Relaxed point defects in Ba2Sr2As2O (I4/mmm)

Each is one defect in a periodic cell, named by the atoms that it adds and removes. Nearby atoms may have rearranged, and its site needn't be the most stable one. Unless it was free, the lattice is the bulk crystal's, which may come from another functional.

One O vacancy (As16Ba16O7Sr16, charge +1, atomic moments summing to 0.2 μB), relaxed in r2SCAN+rVV10:
55
Lattice="-9.809 0 0 0 -9.809 0 -4.9045 -4.9045 17.0405" pbc="T T T"
Sr -2.525 -9.806 0.003
Sr -4.904 -7.343 0.002
Sr 0 -7.281 0.002
O -9.807 -4.904 -0.002
Sr -7.341 -4.905 0.002
O -4.903 -4.904 -0.002
Sr -2.464 -4.903 0.003
Sr -9.804 -2.526 0.002
Sr -4.901 -2.465 0.003
Sr -7.28 -0.002 0
As -7.379 -7.379 2.209
As -2.427 -7.379 2.208
As -7.378 -2.428 2.209
As -2.428 -2.429 2.213
Ba -4.903 -4.905 2.936
Ba -4.903 -9.808 2.969
Ba -9.807 -4.904 2.969
Ba -9.805 -9.81 3.114
Ba -7.342 -7.343 5.603
Ba -2.463 -7.344 5.602
Ba -7.342 -2.466 5.602
Ba -2.465 -2.466 5.604
As -9.804 -9.807 6.339
As -4.904 -9.812 6.294
As -9.809 -4.906 6.294
As -4.903 -4.906 6.282
Sr -4.903 -12.257 8.526
Sr -7.351 -9.808 8.52
Sr -2.454 -9.808 8.52
O -12.259 -7.356 8.518
Sr -9.807 -7.352 8.52
O -7.355 -7.356 8.518
Sr -4.903 -7.36 8.525
Sr -12.255 -4.904 8.525
Sr -7.359 -4.904 8.526
O -12.259 -2.452 8.518
Sr -9.807 -2.455 8.519
O -7.355 -2.452 8.518
As -4.901 -9.806 10.749
As -9.805 -4.901 10.749
As -4.902 -4.904 10.702
As -9.806 -9.807 10.761
Ba -12.245 -12.247 11.431
Ba -7.368 -12.247 11.433
Ba -12.246 -7.369 11.432
Ba -7.367 -7.369 11.432
Ba -4.904 -4.904 13.92
Ba -9.806 -9.808 14.099
Ba -4.901 -9.809 14.067
Ba -9.806 -4.904 14.067
As -12.279 -12.283 14.829
As -7.331 -12.285 14.834
As -12.281 -7.334 14.834
As -7.333 -7.335 14.833
O -9.807 -4.904 17.039

One As vacancy (As15Ba16O8Sr16, charge +3), relaxed in r2SCAN+rVV10:
55
Lattice="-9.809 0 0 0 -9.809 0 -4.9045 -4.9045 17.0405" pbc="T T T"
O -9.813 -9.808 0.115
As -7.37 -7.362 2.237
As -2.445 -7.364 2.24
As -7.372 -2.438 2.239
As -2.446 -2.439 2.238
Ba -9.81 -9.809 2.76
Ba -4.907 -4.904 2.819
Ba -4.908 -9.807 2.915
Ba -9.813 -4.903 2.915
Ba -2.613 -7.196 5.549
Ba -7.199 -2.613 5.544
Ba -7.205 -7.201 5.571
Ba -2.61 -2.609 5.57
As -4.906 -9.811 6.297
As -9.809 -4.905 6.3
As -4.906 -4.905 6.288
O -7.385 -7.386 8.323
O -2.429 -7.379 8.345
O -2.425 -2.423 8.326
O -7.38 -2.431 8.359
Sr -4.904 -7.334 8.539
Sr -7.335 -4.905 8.538
Sr -2.474 -4.904 8.539
Sr -4.907 -2.473 8.538
Sr -7.222 -9.813 8.63
Sr -2.587 -9.805 8.63
Sr -9.812 -7.221 8.631
Sr -9.808 -2.585 8.629
As -9.809 -9.808 10.557
As -4.904 -4.905 10.727
As -4.904 -9.806 10.754
As -9.808 -4.904 10.753
Ba -12.277 -12.277 11.565
Ba -7.333 -12.284 11.559
Ba -12.285 -7.332 11.566
Ba -7.34 -7.339 11.565
Ba -9.814 -9.808 14.122
Ba -4.909 -4.903 14.131
Ba -4.911 -9.81 14.158
Ba -9.814 -4.904 14.157
As -12.266 -12.261 14.814
As -7.364 -12.26 14.811
As -12.267 -7.358 14.813
As -7.365 -7.358 14.813
Sr -9.813 -12.266 17.036
Sr -4.909 -12.247 17.031
Sr -12.271 -9.808 17.036
O -9.813 -9.808 17.036
Sr -7.355 -9.809 17.035
O -4.909 -9.808 17.015
Sr -9.814 -7.35 17.036
Sr -4.909 -7.369 17.029
Sr -12.253 -4.904 17.03
O -9.813 -4.904 17.015
Sr -7.374 -4.903 17.031

One As vacancy (As15Ba16O8Sr16, charge +1), relaxed in r2SCAN+rVV10:
55
Lattice="-9.809 0 0 0 -9.809 0 -4.9045 -4.9045 17.0405" pbc="T T T"
Sr -0.001 -7.355 -0.001
O -4.907 -4.904 0.014
Sr -0.004 -2.455 -0.001
Sr -7.357 0.001 -0.001
Sr -2.457 -0.002 0
O -9.81 -9.81 0.077
As -7.358 -7.356 2.237
As -2.447 -7.36 2.226
As -7.362 -2.446 2.224
As -2.453 -2.45 2.238
Ba -9.811 -9.808 2.904
Ba -4.907 -9.807 2.917
Ba -9.812 -4.904 2.917
Ba -4.906 -4.905 2.871
Ba -2.543 -7.267 5.536
Ba -7.272 -2.539 5.531
Ba -7.286 -7.281 5.605
Ba -2.53 -2.525 5.603
As -4.91 -9.812 6.285
As -9.812 -4.902 6.287
As -4.908 -4.903 6.287
O -7.366 -7.362 8.446
O -7.364 -12.255 8.505
Sr -7.31 -9.813 8.543
Sr -2.502 -9.802 8.544
O -2.45 -7.361 8.482
Sr -9.817 -7.307 8.545
Sr -4.903 -7.348 8.536
Sr -7.351 -4.899 8.537
Sr -2.462 -4.907 8.537
Sr -9.805 -2.498 8.543
Sr -4.91 -2.457 8.536
O -2.449 -2.445 8.455
As -9.814 -9.804 10.667
As -4.906 -9.802 10.74
As -9.812 -4.901 10.739
As -4.906 -4.902 10.744
Ba -12.265 -12.261 11.478
Ba -7.362 -12.257 11.477
Ba -12.263 -7.356 11.483
Ba -7.357 -7.353 11.481
Ba -9.812 -9.811 14.093
Ba -4.907 -9.811 14.116
Ba -9.812 -4.905 14.114
Ba -4.908 -4.903 14.102
As -12.265 -12.265 14.808
As -7.359 -12.266 14.81
As -12.266 -7.358 14.81
As -7.359 -7.36 14.807
Sr -9.812 -12.265 17.029
Sr -12.267 -9.81 17.028
Sr -7.356 -9.808 17.028
O -4.907 -9.81 17.036
Sr -9.81 -7.354 17.028
O -9.811 -4.905 17.036

One As vacancy (As15Ba16O8Sr16, charge -1), relaxed in r2SCAN+rVV10:
55
Lattice="-9.809 0 0 0 -9.809 0 -4.9045 -4.9045 17.0405" pbc="T T T"
O -9.811 -9.809 0.037
Sr -7.36 -9.807 0.025
Sr -2.455 -9.809 0.034
Sr -9.812 -7.356 0.035
Sr -4.909 -7.359 0.009
Sr -7.364 -4.905 0.004
Sr -2.452 -4.903 0.009
Sr -9.813 -2.451 0.025
Sr -4.906 -2.447 0.004
As -7.369 -7.351 2.216
As -2.461 -7.353 2.208
As -7.371 -2.44 2.204
As -2.458 -2.44 2.216
Ba -4.899 -4.912 2.928
Ba -9.796 -9.823 3.006
Ba -4.905 -9.816 2.981
Ba -9.802 -4.906 2.982
Ba -2.51 -7.301 5.506
Ba -7.29 -2.52 5.497
Ba -7.241 -7.244 5.57
Ba -2.567 -2.57 5.567
As -4.907 -9.807 6.305
As -9.814 -4.903 6.305
As -4.904 -4.906 6.3
O -7.365 -12.254 8.525
Sr -7.31 -9.81 8.514
Sr -2.491 -9.813 8.521
O -12.251 -7.368 8.512
O -7.356 -7.355 8.476
Sr -4.895 -7.354 8.52
Sr -9.807 -7.317 8.523
Sr -7.348 -4.897 8.522
Sr -2.456 -4.915 8.52
Sr -9.809 -2.499 8.513
Sr -4.913 -2.461 8.521
O -2.455 -2.455 8.484
As -9.808 -9.808 10.663
As -4.906 -9.807 10.729
As -9.81 -4.905 10.728
As -4.902 -4.907 10.738
Ba -12.277 -12.254 11.457
Ba -7.377 -12.241 11.452
Ba -12.271 -7.347 11.456
Ba -7.366 -7.34 11.459
Ba -9.823 -9.798 14.079
Ba -4.923 -9.8 14.109
Ba -9.822 -4.888 14.108
Ba -4.923 -4.888 14.101
As -12.258 -12.271 14.808
As -7.351 -12.273 14.812
As -12.258 -7.366 14.809
As -7.353 -7.367 14.807
O -9.812 -9.808 17.033
O -4.908 -9.808 17.011
O -9.812 -4.903 17.012

One As vacancy (As15Ba16O8Sr16, charge +2, atomic moments summing to 0.2 μB), relaxed in r2SCAN+rVV10:
55
Lattice="-9.809 0 0 0 -9.809 0 -4.9045 -4.9045 17.0405" pbc="T T T"
Sr -0.003 -7.349 0
Sr -0.005 -2.459 -0.001
Sr -7.353 0.001 -0.001
Sr -2.463 -0.001 0
O -9.812 -9.809 0.112
As -7.365 -7.358 2.236
As -2.448 -7.36 2.235
As -7.366 -2.442 2.234
As -2.45 -2.445 2.237
Ba -9.81 -9.808 2.829
Ba -4.906 -4.904 2.848
Ba -4.909 -9.808 2.912
Ba -9.812 -4.903 2.912
Ba -2.575 -7.235 5.548
Ba -7.237 -2.574 5.546
Ba -7.246 -7.243 5.593
Ba -2.568 -2.565 5.592
As -4.909 -9.812 6.295
As -9.811 -4.904 6.294
As -4.906 -4.905 6.279
O -7.374 -7.372 8.368
O -2.438 -7.371 8.392
O -7.372 -2.437 8.396
O -2.436 -2.434 8.367
Sr -4.903 -7.339 8.538
Sr -7.341 -4.9 8.538
Sr -2.469 -4.906 8.538
Sr -4.908 -2.468 8.538
Sr -7.265 -9.811 8.595
Sr -2.545 -9.805 8.594
Sr -9.813 -7.262 8.596
Sr -9.807 -2.543 8.593
As -9.809 -9.808 10.626
As -4.904 -9.805 10.745
As -9.808 -4.901 10.745
As -4.905 -4.903 10.738
Ba -12.27 -12.268 11.53
Ba -7.349 -12.269 11.526
Ba -12.274 -7.345 11.529
Ba -7.35 -7.348 11.531
Ba -9.813 -9.81 14.116
Ba -4.909 -9.81 14.139
Ba -9.812 -4.905 14.139
Ba -4.91 -4.904 14.119
As -12.27 -12.267 14.807
As -7.359 -12.267 14.808
As -12.27 -7.354 14.809
As -7.359 -7.356 14.807
Sr -9.814 -12.266 17.036
Sr -12.269 -9.809 17.036
O -9.813 -9.809 17.033
Sr -7.356 -9.808 17.035
O -4.908 -9.809 17.009
Sr -9.813 -7.353 17.036
O -9.812 -4.905 17.009

One Ba vacancy (As16Ba15O8Sr16, charge -2), loosely relaxed in r2SCAN+rVV10:
55
Lattice="-9.809 0 0 0 -9.809 0 -4.9045 -4.9045 17.0405" pbc="T T T"
O -4.903 -9.809 0.018
O -9.808 -4.904 0.018
Sr -7.405 -9.806 0.195
Sr -2.4 -9.808 0.19
Sr -9.808 -7.406 0.194
Sr -9.805 -2.401 0.191
As -7.265 -7.267 2.209
As -2.542 -7.267 2.185
As -7.267 -2.543 2.183
As -2.542 -2.543 2.198
Ba -4.905 -9.808 2.905
Ba -9.804 -4.908 2.905
Ba -4.906 -4.906 2.988
Ba -7.479 -7.48 5.466
Ba -2.336 -7.473 5.457
Ba -7.475 -2.334 5.459
Ba -2.328 -2.329 5.474
As -4.905 -9.808 6.286
As -9.808 -4.906 6.286
As -4.902 -4.909 6.292
As -9.807 -9.807 6.405
Sr -4.903 -7.347 8.44
Sr -7.346 -4.904 8.437
Sr -2.461 -4.904 8.438
Sr -4.903 -2.462 8.436
O -12.261 -12.261 8.548
Sr -9.807 -12.26 8.549
O -7.354 -12.263 8.546
Sr -12.259 -9.807 8.549
O -7.355 -7.356 8.54
Sr -7.356 -9.81 8.554
O -12.261 -7.354 8.553
Sr -9.809 -7.357 8.552
As -9.808 -9.807 10.74
As -4.901 -9.808 10.745
As -9.809 -4.901 10.745
As -4.905 -4.902 10.691
Ba -12.286 -12.285 11.464
Ba -7.33 -12.282 11.466
Ba -12.284 -7.332 11.463
Ba -7.328 -7.329 11.458
Ba -9.806 -9.811 14.109
Ba -4.906 -9.812 14.17
Ba -9.809 -4.905 14.17
Ba -4.905 -4.906 14.175
As -12.271 -12.273 14.819
As -7.343 -12.281 14.822
As -12.275 -7.348 14.82
As -7.346 -7.348 14.82
O -4.902 -4.904 16.796
O -9.807 -9.809 16.858
Sr -9.806 -12.25 17.019
Sr -12.249 -9.81 17.019
Sr -7.367 -9.811 17.015
Sr -9.811 -7.368 17.015

One Ba vacancy (As16Ba15O8Sr16, charge -1, atomic moments summing to 0.5 μB), relaxed in r2SCAN+rVV10:
55
Lattice="-9.809 0 0 0 -9.809 0 -4.9045 -4.9045 17.0405" pbc="T T T"
O -4.906 -9.808 0.021
O -9.81 -4.904 0.021
Sr -7.408 -9.806 0.169
Sr -2.403 -9.812 0.169
Sr -9.807 -7.406 0.169
Sr -9.811 -2.401 0.169
As -7.264 -7.263 2.195
As -2.558 -7.254 2.183
As -7.264 -2.551 2.185
As -2.551 -2.551 2.194
Ba -4.906 -9.807 2.914
Ba -9.812 -4.903 2.914
Ba -4.906 -4.904 2.979
Ba -7.471 -7.476 5.49
Ba -2.333 -7.475 5.479
Ba -7.462 -2.345 5.487
Ba -2.331 -2.337 5.488
As -4.9 -9.813 6.275
As -9.805 -4.911 6.275
As -4.9 -4.908 6.279
As -9.805 -9.813 6.413
Sr -4.9 -7.346 8.442
Sr -7.343 -4.905 8.444
Sr -2.461 -4.906 8.443
Sr -4.901 -2.464 8.445
O -12.258 -12.262 8.552
Sr -9.805 -12.269 8.554
O -7.352 -12.263 8.555
Sr -12.266 -9.808 8.556
Sr -7.347 -9.81 8.556
O -12.259 -7.356 8.563
O -7.352 -7.357 8.552
Sr -9.807 -7.35 8.557
As -4.903 -4.905 10.704
As -9.805 -9.808 10.753
As -4.901 -9.808 10.759
As -9.805 -4.903 10.759
Ba -12.289 -12.291 11.45
Ba -7.326 -12.288 11.455
Ba -12.288 -7.326 11.453
Ba -7.321 -7.324 11.451
Ba -9.812 -9.805 14.114
Ba -4.902 -9.808 14.175
Ba -9.81 -4.906 14.175
Ba -4.904 -4.905 14.172
As -12.271 -12.267 14.813
As -7.346 -12.272 14.822
As -12.273 -7.345 14.821
As -7.349 -7.346 14.817
O -4.906 -4.903 16.791
O -9.811 -9.807 16.863
Sr -9.807 -12.253 17.001
Sr -12.255 -9.807 17.005
Sr -7.366 -9.81 17.001
Sr -9.812 -7.364 17.005

One Sr vacancy (As16Ba16O8Sr15, charge -2), relaxed in r2SCAN+rVV10:
55
Lattice="-9.809 0 0 0 -9.809 0 -4.9045 -4.9045 17.0405" pbc="T T T"
O -4.897 -9.793 0.002
O -4.905 -4.92 0.001
O -9.806 -4.831 -0.001
O -9.805 -0.073 0
As -2.445 -2.456 2.225
As -7.355 -2.443 2.225
As -7.235 -7.359 2.324
As -2.575 -7.351 2.327
Ba -9.807 -9.657 2.761
Ba -9.802 -5.057 2.76
Ba -4.896 -9.833 2.901
Ba -4.908 -4.878 2.901
Ba -2.403 -2.454 5.53
Ba -7.406 -2.45 5.53
Ba -7.34 -7.359 5.591
Ba -2.465 -7.353 5.594
As -9.809 -9.801 6.273
As -4.901 -9.818 6.316
As -9.807 -4.915 6.273
As -4.903 -4.897 6.318
Sr -12.259 -9.809 8.518
Sr -7.355 -9.809 8.518
Sr -9.807 -7.357 8.542
O -7.351 -7.357 8.523
Sr -4.902 -7.357 8.54
O -2.454 -7.356 8.524
Sr -7.355 -4.904 8.517
Sr -2.451 -4.904 8.518
O -12.256 -2.452 8.518
Sr -9.807 -2.452 8.495
O -7.358 -2.452 8.518
Sr -4.903 -2.452 8.494
As -9.807 -9.8 10.72
As -9.807 -4.912 10.719
As -4.901 -9.816 10.764
As -4.904 -4.894 10.764
Ba -12.244 -12.265 11.451
Ba -7.37 -12.258 11.454
Ba -12.307 -7.355 11.515
Ba -7.303 -7.359 11.515
Ba -9.812 -9.785 14.144
Ba -9.8 -4.931 14.143
Ba -4.901 -9.96 14.282
Ba -4.906 -4.752 14.283
As -12.132 -12.267 14.709
As -7.473 -12.258 14.713
As -12.263 -7.351 14.814
As -7.35 -7.367 14.815
Sr -12.343 -14.5 17.039
Sr -7.267 -14.493 17.039
Sr -9.806 -12.261 17.038
Sr -12.345 -10.03 17.036
Sr -7.269 -10.022 17.036
Sr -14.71 -7.357 17.039
Sr -9.806 -7.357 17.038

One Sr vacancy (As16Ba16O8Sr15, charge -1, atomic moments summing to 0.5 μB), relaxed in r2SCAN+rVV10:
55
Lattice="-9.809 0 0 0 -9.809 0 -4.9045 -4.9045 17.0405" pbc="T T T"
Sr -7.441 -9.58 0.002
Sr -2.362 -9.578 0.002
Sr -4.902 -7.357 0.001
Sr -7.442 -5.135 -0.001
Sr -2.362 -5.134 0.001
O -4.905 -4.919 -0.001
O -9.806 -4.833 0
Sr -9.806 -2.453 0.001
Sr -4.902 -2.453 0.001
As -2.445 -2.456 2.187
As -7.363 -2.448 2.187
As -7.229 -7.36 2.322
As -2.578 -7.352 2.326
Ba -9.81 -9.64 2.766
Ba -9.8 -5.071 2.766
Ba -4.898 -9.821 2.901
Ba -4.908 -4.891 2.901
Ba -7.399 -2.451 5.53
Ba -2.406 -2.454 5.529
Ba -7.341 -7.359 5.6
Ba -2.467 -7.353 5.603
As -9.808 -9.808 6.27
As -4.902 -9.821 6.307
As -9.807 -4.908 6.271
As -4.901 -4.897 6.308
Sr -12.259 -9.809 8.521
Sr -7.354 -9.809 8.521
O -12.262 -7.357 8.53
O -7.35 -7.357 8.532
Sr -4.902 -7.357 8.547
Sr -12.259 -4.904 8.521
Sr -7.354 -4.904 8.521
O -12.255 -2.452 8.506
Sr -9.807 -2.452 8.496
O -7.359 -2.451 8.505
Sr -4.903 -2.452 8.492
Sr -9.806 -7.356 8.551
As -9.806 -9.797 10.734
As -9.807 -4.912 10.732
As -4.9 -9.809 10.771
As -4.904 -4.9 10.769
Ba -12.242 -12.265 11.432
Ba -7.367 -12.258 11.435
Ba -12.303 -7.355 11.506
Ba -7.309 -7.357 11.506
Ba -9.81 -9.797 14.135
Ba -9.8 -4.919 14.134
Ba -4.898 -9.978 14.271
Ba -4.909 -4.738 14.271
As -12.128 -12.267 14.715
As -7.481 -12.257 14.718
As -12.261 -7.354 14.854
As -7.346 -7.359 14.856
O -9.803 -14.699 17.039
O -14.71 -4.976 17.037

One interstitial O atom (As16Ba16O9Sr16, charge -2), relaxed in r2SCAN+rVV10:
57
Lattice="-9.809 0 0 0 -9.809 0 -4.9045 -4.9045 17.0405" pbc="T T T"
Sr -7.357 -9.811 0.018
Sr -9.805 -7.364 0.01
Sr -4.91 -7.363 0.011
Sr -9.804 -2.45 0.012
Sr -4.909 -2.45 0.01
Sr -7.359 -4.906 0.19
As -2.455 -7.52 2.065
As -2.45 -2.293 2.063
As -7.359 -7.407 2.227
As -7.362 -2.41 2.229
Ba -9.87 -9.814 2.949
Ba -4.84 -9.809 2.951
Ba -10.111 -4.911 3.022
Ba -4.605 -4.902 3.021
O -2.453 -4.905 4.259
Ba -2.451 -7.059 5.492
Ba -2.459 -2.75 5.491
Ba -7.354 -7.296 5.558
Ba -7.36 -2.518 5.559
As -9.761 -9.813 6.288
As -4.95 -9.808 6.286
As -9.646 -4.905 6.449
As -5.068 -4.908 6.447
Sr -2.454 -9.809 8.33
Sr -9.806 -12.257 8.51
Sr -7.358 -9.81 8.505
Sr -9.805 -7.363 8.511
Sr -4.91 -7.363 8.51
Sr -4.91 -2.449 8.511
O -12.262 -12.264 8.581
O -7.358 -12.244 8.649
O -12.262 -7.354 8.584
Sr -12.262 -4.905 8.598
Sr -7.357 -4.905 8.64
O -7.358 -7.375 8.651
As -9.827 -9.807 10.748
As -4.891 -9.811 10.748
As -9.833 -4.905 10.783
As -4.886 -4.905 10.784
Ba -12.262 -12.215 11.416
Ba -7.358 -12.23 11.446
Ba -12.264 -7.404 11.417
Ba -7.358 -7.39 11.446
Ba -9.858 -9.812 14.134
Ba -4.858 -9.81 14.134
Ba -9.842 -4.906 14.102
Ba -4.873 -4.906 14.102
As -12.263 -12.251 14.81
As -7.359 -12.242 14.776
As -12.259 -7.375 14.81
As -7.358 -7.38 14.775
O -9.827 -4.907 16.904
Sr -7.357 -4.907 16.925
O -4.888 -4.907 16.9
O -9.809 -9.811 16.97
Sr -7.358 -9.811 16.963
O -4.908 -9.812 16.965

One interstitial As atom (As17Ba16O8Sr16, charge +1), loosely relaxed in r2SCAN+rVV10:
57
Lattice="-9.809 0 0 0 -9.809 0 -4.9045 -4.9045 17.0405" pbc="T T T"
Sr -4.927 -7.347 0.004
O -4.869 -9.812 0.106
O -0.038 -9.809 0.097
As -7.341 -7.459 2.2
As -2.378 -7.208 2.161
As -2.505 -2.613 2.164
As -7.387 -2.348 2.197
Ba -9.752 -9.798 2.921
Ba -4.961 -9.828 2.918
Ba -9.336 -4.955 3.003
Ba -5.435 -4.856 3.02
As -2.486 -4.916 3.253
Ba -2.463 -7.249 5.618
Ba -2.426 -2.57 5.615
Ba -7.337 -7.439 5.677
Ba -7.377 -2.376 5.68
As -9.817 -9.813 6.28
As -4.89 -9.814 6.28
As -9.731 -4.908 6.348
As -4.966 -4.905 6.348
O -7.352 -12.253 8.528
Sr -2.445 -9.812 8.453
Sr -9.805 -7.354 8.515
O -7.35 -7.37 8.531
Sr -4.897 -7.358 8.535
O -2.447 -7.354 8.502
Sr -7.349 -4.907 8.526
Sr -9.805 -2.462 8.541
Sr -4.898 -2.456 8.511
O -2.446 -2.46 8.502
Sr -7.353 -9.811 8.586
Sr -12.257 -4.907 8.58
As -9.805 -9.808 10.735
As -4.898 -9.813 10.736
As -9.805 -4.906 10.755
As -4.896 -4.905 10.754
Ba -7.341 -12.288 11.439
Ba -12.268 -12.223 11.426
Ba -12.248 -7.4 11.424
Ba -7.364 -7.336 11.437
Ba -9.842 -4.896 14.026
Ba -4.873 -4.92 14.028
Ba -9.774 -9.827 14.055
Ba -4.943 -9.796 14.054
As -12.252 -12.29 14.794
As -7.355 -12.293 14.814
As -12.269 -7.335 14.792
As -7.364 -7.328 14.814
Sr -12.263 -9.81 16.842
O -9.833 -9.814 16.916
O -4.887 -9.809 16.909
Sr -7.358 -4.906 16.881
Sr -14.672 -12.252 16.989
Sr -7.36 -9.812 16.956
Sr -14.692 -7.371 17.034
Sr -9.85 -7.372 16.997
Sr -12.262 -4.907 17.006

One interstitial As atom (As17Ba16O8Sr16, charge +3), relaxed in r2SCAN+rVV10:
57
Lattice="-9.809 0 0 0 -9.809 0 -4.9045 -4.9045 17.0405" pbc="T T T"
O -9.778 -9.801 0.147
O -4.75 -9.803 0.186
As -7.205 -7.448 2.154
As -7.24 -2.35 2.161
As -2.213 -6.964 2.383
As -2.211 -2.758 2.352
Ba -9.151 -4.93 2.684
Ba -9.676 -9.811 2.909
Ba -4.956 -9.824 2.89
Ba -5.149 -4.883 2.918
As -2.216 -4.872 3.863
Ba -7.452 -7.418 5.59
Ba -7.461 -2.395 5.608
Ba -2.668 -7.527 5.674
Ba -2.685 -2.271 5.667
As -10.219 -4.867 5.856
As -9.972 -9.789 6.278
As -5.083 -9.788 6.292
As -5.188 -4.892 6.288
O -7.521 -7.332 8.447
Sr -2.664 -4.89 8.437
O -7.523 -2.455 8.425
Sr -9.959 -12.213 8.481
Sr -5.062 -12.23 8.524
O -2.604 -12.244 8.477
Sr -7.512 -9.796 8.518
Sr -9.955 -7.374 8.488
Sr -5.061 -7.359 8.516
O -2.599 -7.345 8.475
Sr -2.601 -9.796 8.6
Sr -7.419 -4.894 8.573
As -9.949 -4.884 10.594
As -9.927 -9.795 10.706
As -5.057 -9.795 10.727
As -5.045 -4.891 10.713
Ba -12.354 -12.252 11.401
Ba -7.446 -12.245 11.437
Ba -7.44 -7.363 11.432
Ba -12.352 -7.347 11.399
Ba -9.819 -4.897 13.921
Ba -9.725 -9.799 14.014
Ba -4.907 -9.803 14.024
Ba -4.846 -4.902 13.973
As -12.167 -12.3 14.757
As -7.289 -12.286 14.834
As -12.165 -7.307 14.756
As -7.282 -7.33 14.828
Sr -12.144 -9.807 16.73
Sr -7.273 -4.915 16.826
Sr -14.583 -12.26 16.961
Sr -9.746 -12.246 16.994
O -14.569 -9.807 16.973
O -9.727 -9.8 16.977
Sr -7.259 -9.795 17.015
Sr -14.578 -7.353 16.973
Sr -9.755 -7.363 16.984
Sr -12.174 -4.898 16.981

One interstitial As atom (As17Ba16O8Sr16, charge -1), loosely relaxed in r2SCAN+rVV10:
57
Lattice="-9.809 0 0 0 -9.809 0 -4.9045 -4.9045 17.0405" pbc="T T T"
Sr -7.314 -4.909 0.006
As -2.4 -7.387 2.127
As -7.338 -2.429 2.128
As -7.337 -7.389 2.167
As -2.397 -2.423 2.167
Ba -9.768 -9.811 2.76
Ba -4.871 -9.811 2.842
Ba -9.781 -4.909 2.937
Ba -4.858 -4.907 3.003
Ba -2.183 -7.584 5.4
Ba -7.54 -2.246 5.399
Ba -7.46 -7.526 5.51
Ba -2.263 -2.273 5.51
As -3.651 -4.987 6.041
As -6.048 -4.827 6.046
As -4.858 -9.81 6.227
As -9.756 -4.905 6.294
As -9.761 -9.81 6.351
Sr -4.839 -7.058 8.208
Sr -4.876 -2.752 8.209
O -12.218 -12.239 8.626
Sr -9.758 -12.093 8.559
Sr -7.087 -9.813 8.578
Sr -2.625 -9.806 8.585
Sr -9.77 -7.525 8.557
O -7.308 -7.381 8.622
Sr -11.957 -4.91 8.628
Sr -7.562 -4.902 8.629
O -7.31 -12.235 8.697
O -12.215 -7.385 8.696
As -4.854 -4.908 10.665
As -9.764 -9.812 10.764
As -4.865 -9.809 10.792
As -9.765 -4.904 10.83
Ba -12.285 -12.243 11.384
Ba -7.245 -12.232 11.396
Ba -12.281 -7.38 11.393
Ba -7.242 -7.379 11.381
Ba -4.868 -4.905 14.012
Ba -9.772 -9.812 14.068
Ba -4.867 -9.811 14.082
Ba -9.77 -4.906 14.06
As -12.231 -12.266 14.789
As -7.311 -12.266 14.792
As -12.231 -7.36 14.795
As -7.311 -7.354 14.784
Sr -14.678 -12.256 16.979
Sr -9.772 -12.256 17.009
O -14.676 -9.811 17.011
O -9.772 -9.812 16.961
Sr -7.326 -9.81 17.036
Sr -14.677 -7.365 16.981
Sr -9.773 -7.367 17.01
O -14.676 -4.906 17.021
Sr -12.221 -4.906 16.952
O -9.772 -4.907 17.032
Sr -7.323 -4.907 16.957

One interstitial As atom (As17Ba16O8Sr16, charge +2, atomic moments summing to 0.5 μB), relaxed in r2SCAN+rVV10:
57
Lattice="-9.809 0 0 0 -9.809 0 -4.9045 -4.9045 17.0405" pbc="T T T"
O -9.851 -9.812 0.164
O -4.848 -9.814 0.168
As -7.329 -7.463 2.192
As -2.416 -7.118 2.222
As -2.455 -2.706 2.222
As -7.367 -2.353 2.19
Ba -9.725 -9.806 2.924
Ba -4.979 -9.825 2.924
Ba -9.286 -4.942 2.92
Ba -5.408 -4.87 2.945
As -2.445 -4.916 3.415
Ba -7.345 -7.448 5.671
Ba -2.471 -7.327 5.659
Ba -2.452 -2.493 5.658
Ba -7.377 -2.37 5.676
As -9.825 -9.809 6.286
As -4.904 -9.81 6.287
As -9.785 -4.902 6.29
As -4.964 -4.904 6.296
Sr -9.815 -12.254 8.538
Sr -4.91 -12.258 8.523
Sr -2.459 -9.809 8.497
Sr -9.814 -7.363 8.522
O -7.362 -7.361 8.506
Sr -4.909 -7.358 8.536
O -2.458 -7.353 8.5
Sr -7.357 -4.905 8.514
O -2.458 -2.455 8.501
O -7.363 -2.448 8.503
Sr -7.359 -9.809 8.584
Sr -12.269 -4.905 8.561
As -9.814 -9.805 10.739
As -4.907 -9.806 10.741
As -9.812 -4.902 10.723
As -4.918 -4.901 10.731
Ba -7.353 -12.284 11.435
Ba -12.271 -12.224 11.426
Ba -12.259 -7.397 11.426
Ba -7.364 -7.338 11.434
Ba -9.758 -9.818 14.043
Ba -4.951 -9.809 14.041
Ba -9.844 -4.903 13.984
Ba -4.865 -4.918 13.987
As -12.254 -12.303 14.791
As -7.354 -12.295 14.822
As -12.258 -7.326 14.789
As -7.351 -7.333 14.823
Sr -12.253 -9.811 16.783
Sr -7.35 -4.905 16.856
Sr -14.67 -12.259 16.983
Sr -9.835 -12.255 17.01
O -14.679 -9.816 16.971
O -9.827 -9.812 16.954
Sr -7.35 -9.815 16.981
Sr -14.68 -7.371 17.004
Sr -9.834 -7.37 16.986
Sr -12.255 -4.911 17.002
